Relaxed surfaces of HfZrO4 (Cmmm)

Miller indices refer to the conventional cell with roughly a = 6.9 Å, b = 6.9 Å, c = 3.2 Å. A slab's termination, or an adsorbate's site, needn't be the most stable one. Unless it was free, the lattice is the bulk crystal's, which may come from another functional.

A (111) slab (5 Hf, 20 O and 5 Zr atoms), relaxed in r2SCAN:
30
Lattice="4.8533 0 0 0.0105 5.8346 0 0 0 27.4268" pbc="T T F"
O 3.861 2.403 7.597
O 3.486 5.305 7.564
Zr 2.64 1.042 8.377
Hf 4.698 3.975 8.428
O 1.499 2.838 9.119
O 0.953 5.739 9.136
O 3.379 1.218 10.24
O 3.927 4.15 10.244
Hf 0.065 0.027 11.004
Zr 2.361 2.935 10.994
O 0.937 1.695 11.847
O 1.491 4.618 11.838
O 3.931 0.108 12.884
O 3.362 3.015 12.887
Hf 4.853 1.798 13.713
Zr 2.432 4.715 13.713
O 1.491 0.58 14.539
O 0.922 3.487 14.543
O 3.916 1.9 15.58
O 3.373 4.811 15.589
Zr 2.492 0.66 16.433
Hf 4.788 3.568 16.423
O 1.475 2.377 17.187
O 0.937 5.279 17.183
O 3.354 0.757 18.308
O 3.911 3.691 18.291
Hf 0.166 5.454 18.999
Zr 2.214 2.553 19.05
O 0.992 1.192 19.83
O 1.378 4.124 19.863

A (100) slab (5 Hf, 20 O and 5 Zr atoms), relaxed in r2SCAN:
30
Lattice="3.2385 0 0 0 6.871 0 0 0 31.3955" pbc="T T F"
O 0 0 7.499
Zr 1.619 0 8.623
O 1.619 2.167 8.701
O 1.619 4.704 8.701
Hf 0 3.435 8.988
O 0 0 10.174
O 0 3.435 10.933
Hf 0 0 12.178
O 1.619 1.355 12.261
Zr 1.619 3.435 12.346
O 1.619 5.516 12.261
O 0 3.435 13.615
O 0 0 14.347
Zr 1.619 0 15.698
O 1.619 2.123 15.698
Hf 0 3.435 15.698
O 1.619 4.748 15.698
O 0 0 17.049
O 0 3.435 17.781
Zr 1.619 3.435 19.05
O 1.619 1.355 19.134
O 1.619 5.516 19.134
Hf 0 0 19.218
O 0 3.435 20.462
O 0 0 21.222
Hf 0 3.435 22.407
O 1.619 2.167 22.695
O 1.619 4.704 22.695
Zr 1.619 0 22.773
O 0 0 23.897

A (010) slab (5 Hf, 20 O and 5 Zr atoms), relaxed in r2SCAN:
30
Lattice="3.2385 0 0 0 6.8562 0 0 0 31.4006" pbc="T T F"
O 1.619 0 7.493
Hf 0 0 8.609
O 0 2.145 8.694
O 0 4.711 8.694
Zr 1.619 3.428 8.978
O 1.619 0 10.149
O 1.619 3.428 10.94
Zr 1.619 0 12.168
O 0 1.367 12.251
Hf 0 3.428 12.34
O 0 5.489 12.251
O 1.619 3.428 13.597
O 1.619 0 14.362
Hf 0 0 15.7
O 0 2.103 15.7
Zr 1.619 3.428 15.7
O 0 4.753 15.7
O 1.619 0 17.039
O 1.619 3.428 17.804
O 0 1.367 19.15
Hf 0 3.428 19.06
O 0 5.489 19.15
Zr 1.619 0 19.233
O 1.619 3.428 20.46
O 1.619 0 21.251
Zr 1.619 3.428 22.423
O 0 2.145 22.706
O 0 4.711 22.706
Hf 0 0 22.792
O 1.619 0 23.908

A (110) slab (3 Hf, 12 O and 3 Zr atoms), relaxed in r2SCAN with the first 8 atoms held:
18
Lattice="3.2385 0 0 0 4.8533 0 0 0 29.0218" pbc="T T F"
O 0 1.484 11.815
O 1.619 3.923 12.353
Hf 0 0.01 13.292
O 1.619 0.951 14.231
O 0 3.39 14.769
Zr 1.619 2.442 15.719
O 0 1.495 16.669
O 1.619 3.933 17.207
O 1.619 4.163 7.478
Hf 0 4.739 8.459
O 1.619 1.099 9.308
O 0 3.435 9.943
Zr 1.619 2.396 10.865
Hf 0 4.84 18.145
O 1.619 1.012 19.058
O 0 3.55 19.693
Zr 1.619 2.338 20.556
O 0 1.771 21.556

A (131) slab (6 Hf, 24 O and 6 Zr atoms), relaxed in r2SCAN:
36
Lattice="5.8346 0 0 -2.2308 7.247 0 0 0 25.1183" pbc="T T F"
O 5.083 1.796 7.302
Hf 0.072 0.137 8.098
O 1.878 1.035 8.113
O -0.932 5.528 8.231
O 2.097 6.135 8.223
Zr -1.015 3.464 8.306
O 0.678 3.631 9.273
Zr 0.771 5.792 9.574
O 3.518 3.199 9.736
Hf 1.865 1.929 9.854
O 0.056 0.806 9.973
O 3.018 0.392 10.537
O 2.343 5.573 11.06
O -0.605 5.23 11.45
Zr 4.732 0.294 11.74
O 1.884 2.796 11.798
Hf 3.547 4.039 11.784
O 4.773 2.376 12.209
O 0.611 0.38 12.909
Hf -0.394 5.963 13.334
O 1.269 7.207 13.32
Zr 0.652 2.462 13.378
O 3.758 4.772 13.669
O 0.811 4.43 14.059
O 2.366 2.364 14.582
O -0.506 1.95 15.146
Hf 3.519 0.827 15.264
O -0.365 6.804 15.382
Zr 2.382 4.211 15.544
O 2.475 6.371 15.845
Zr -1.667 6.539 16.812
O 1.056 3.868 16.895
O 4.085 4.474 16.887
O 3.506 1.72 17.005
Hf -0.522 2.618 17.02
O 0.301 0.959 17.816

A (421) slab (16 Hf, 64 O and 16 Zr atoms), relaxed in r2SCAN:
96
Lattice="9.4426 0 0 -0.5569 11.6559 0 0 0 26.0892" pbc="T T F"
O 7.364 0.76 7.142
O 1.617 0.873 7.308
O 3.116 7.181 7.444
O 6.496 8.246 7.692
Hf 9.205 0.371 7.791
Zr 5.003 6.94 8.16
Zr 5.754 0.759 8.342
O 4.843 5.002 8.547
O 0.043 7.757 8.613
O 4.372 10.741 8.594
O 4.281 2.149 8.79
Hf 2.226 1.868 8.938
Hf 1.981 7.729 8.966
O 8.755 10.502 9.006
O 0.075 1.735 9.125
Zr 7.711 8.449 9.224
O 8.954 4.34 9.459
O 4.099 7.834 9.638
O 6.893 1.025 9.933
O 2.337 3.695 9.854
O 6.66 6.859 9.907
O 2.108 9.555 9.884
Hf 4.413 3.947 10.12
Zr 8.076 2.791 10.257
Hf 4.206 9.678 10.337
O 2.324 0.653 10.454
O 6.294 9.797 10.486
O 6.435 3.927 10.608
O 1.941 6.547 10.606
Zr 0.513 10.558 10.804
Zr 0.797 4.848 10.886
O 8.933 8.892 11.228
O 4.529 5.521 11.487
O 4.381 11.344 11.536
Hf 6.62 5.786 11.609
O -0.066 3.094 11.683
O 8.707 6.023 11.715
Hf 6.457 11.417 11.712
O 9.075 0.139 11.754
O 4.351 2.591 11.885
O 4.002 8.489 12.128
Zr 3.382 0.831 12.361
Zr 3.042 6.605 12.508
O 1.621 10.697 12.611
O 7.176 1.686 12.688
O 1.941 4.88 12.725
O 6.756 7.51 12.796
Hf 8.82 7.724 12.863
Hf 9.229 1.694 13.227
O 1.851 1.908 13.293
O 6.666 4.538 13.364
O 1.431 7.732 13.401
O 6.43 10.377 13.479
Zr 5.565 2.813 13.581
Zr 5.225 8.587 13.729
O 4.605 0.929 13.961
O 4.256 6.827 14.204
O 8.975 9.279 14.335
O -0.1 3.395 14.375
O 8.673 6.324 14.406
Hf 1.593 9.657 14.377
Hf 1.987 3.632 14.481
O 4.078 3.897 14.603
O 3.669 9.73 14.553
O 9.117 0.526 14.861
Zr 7.81 4.57 15.203
Zr 7.537 10.516 15.285
O 6.667 2.87 15.483
O 2.172 5.491 15.481
O 6.283 8.765 15.636
O 1.756 11.277 15.603
Zr 0.531 6.627 15.833
Hf 3.845 11.396 15.753
Hf 4.195 5.471 15.969
O 1.947 2.559 16.182
O 6.27 5.723 16.235
O 1.714 8.393 16.156
O 5.942 11.518 16.205
O 4.508 1.584 16.452
O 9.096 5.078 16.631
Zr 0.896 0.969 16.865
O 8.532 7.683 16.965
Hf 6.626 1.688 17.123
O 8.738 10.572 17.083
Hf 6.382 7.55 17.151
O 4.327 7.269 17.299
O 8.564 1.661 17.476
O 3.764 4.416 17.542
O 3.678 10.333 17.495
Zr 2.854 8.659 17.747
Zr 3.604 2.478 17.929
Hf 8.845 9.047 18.298
O 2.112 1.172 18.397
O 5.491 2.237 18.645
O 6.991 8.545 18.781
O 1.243 8.658 18.947

A (311) slab (6 Hf, 24 O and 6 Zr atoms), relaxed in r2SCAN:
36
Lattice="5.8346 0 0 2.2482 7.2556 0 0 0 25.1142" pbc="T T F"
O 3.746 3.491 7.323
Zr 2.923 1.795 8.063
O 1.109 2.716 8.071
O 4.44 0.487 8.245
Hf 3.955 5.155 8.342
O 3.843 7.183 8.274
O 2.277 5.275 9.312
Hf 5.746 0.131 9.631
O 5.248 4.848 9.741
Zr 6.901 3.544 9.829
O 2.892 2.429 9.975
O 5.728 2.003 10.506
O 6.444 7.22 11.094
O 3.54 6.863 11.421
Hf 4.02 1.957 11.718
O 6.877 4.396 11.815
Zr 5.242 5.661 11.812
O 3.962 4.003 12.227
O 2.315 2.005 12.887
Zr 1.035 0.347 13.302
O 5.234 1.611 13.299
Hf 2.256 4.051 13.396
O 4.985 6.4 13.693
O 2.081 6.043 14.02
O 6.383 4.005 14.608
O 3.385 3.578 15.14
Zr 5.21 2.463 15.286
O 1.029 1.16 15.373
Hf 6.365 5.877 15.483
O 4 0.732 15.802
Hf 2.322 0.853 16.772
O 4.682 6.08 16.84
O 1.836 5.521 16.869
O 5.167 3.291 17.043
Zr 3.353 4.213 17.051
O 2.53 2.517 17.791

A (241) slab (16 Hf, 64 O and 16 Zr atoms), relaxed in r2SCAN:
96
Lattice="9.4318 0 0 0.536 11.6568 0 0 0 26.101" pbc="T T F"
O 8.682 2.102 7.133
O 2.983 2.031 7.279
O 5.086 7.303 7.428
O 8.396 6.216 7.739
Zr 1.109 2.526 7.752
Hf 6.94 7.532 8.2
Hf 7.136 2.074 8.383
O 6.281 3.736 8.602
O 1.931 6.73 8.591
O 6.775 9.474 8.553
O 5.676 0.701 8.74
Zr 3.607 1.011 8.896
Zr 3.871 6.802 8.922
O 1.237 4.009 9.04
O 1.44 1.108 9.055
Hf 9.616 6.024 9.267
O 1.504 10.115 9.423
O 6.009 6.69 9.661
O 8.282 1.777 9.936
O 3.993 4.97 9.887
O 8.598 7.629 9.929
O 4.25 10.844 9.876
Hf 0.064 0.004 10.148
Zr 6.339 10.555 10.109
Zr 6.097 4.822 10.327
O 3.687 2.212 10.445
O 8.221 4.709 10.469
O 3.861 7.99 10.596
O 8.382 10.59 10.578
Hf 2.447 3.952 10.821
Hf 2.754 9.682 10.918
O 1.403 5.615 11.225
O 6.296 3.148 11.527
O 6.456 8.983 11.484
Zr 8.554 8.747 11.622
O 1.802 11.425 11.646
O 1.016 2.731 11.748
Zr 8.382 3.105 11.728
O 1.225 8.523 11.737
O 5.761 0.268 11.91
O 5.98 6.033 12.144
Hf 4.757 2.001 12.342
Hf 4.984 7.881 12.471
O 3.567 3.798 12.598
O 3.888 9.617 12.721
O 8.514 1.229 12.795
O 8.694 7.03 12.846
Zr 1.345 6.806 12.866
Zr 1.147 1.171 13.235
O 3.23 0.947 13.255
O 3.41 6.748 13.306
O 8.572 10.016 13.38
O 8.357 4.179 13.503
Hf 6.94 0.095 13.63
Hf 7.167 5.975 13.759
O 5.944 1.944 13.957
O 6.163 7.708 14.191
Zr 3.542 4.872 14.373
O 1.476 5.246 14.353
O 1.803 11.111 14.364
O 1.226 8.208 14.455
Zr 3.906 10.886 14.479
O 5.628 4.829 14.574
O 6.004 10.651 14.617
O 1.089 2.362 14.876
Hf 9.706 9.952 15.183
Hf 9.477 4.024 15.28
O 4.078 9.043 15.523
O 8.599 11.644 15.505
O 3.703 3.267 15.632
O 8.237 5.765 15.656
Zr 5.826 3.155 15.774
Hf 2.427 7.972 15.953
Zr 6.121 9.079 15.992
O 3.326 0.348 16.172
O 7.93 3.006 16.214
O 3.642 6.199 16.165
O 8.21 8.79 16.225
O 5.915 1.287 16.44
O 1.524 9.518 16.678
Hf 2.308 1.953 16.834
O 1.052 6.869 17.046
O 1.255 3.968 17.061
Zr 8.053 1.175 17.178
Zr 8.316 6.966 17.205
O 6.248 7.275 17.361
O 0.561 1.247 17.51
O 5.643 4.241 17.499
O 5.685 10.159 17.548
Hf 4.788 5.903 17.718
Hf 4.984 0.444 17.901
Zr 1.383 5.451 18.349
O 3.528 1.761 18.362
O 6.838 0.674 18.672
O 8.941 5.946 18.821
O 3.242 5.875 18.968
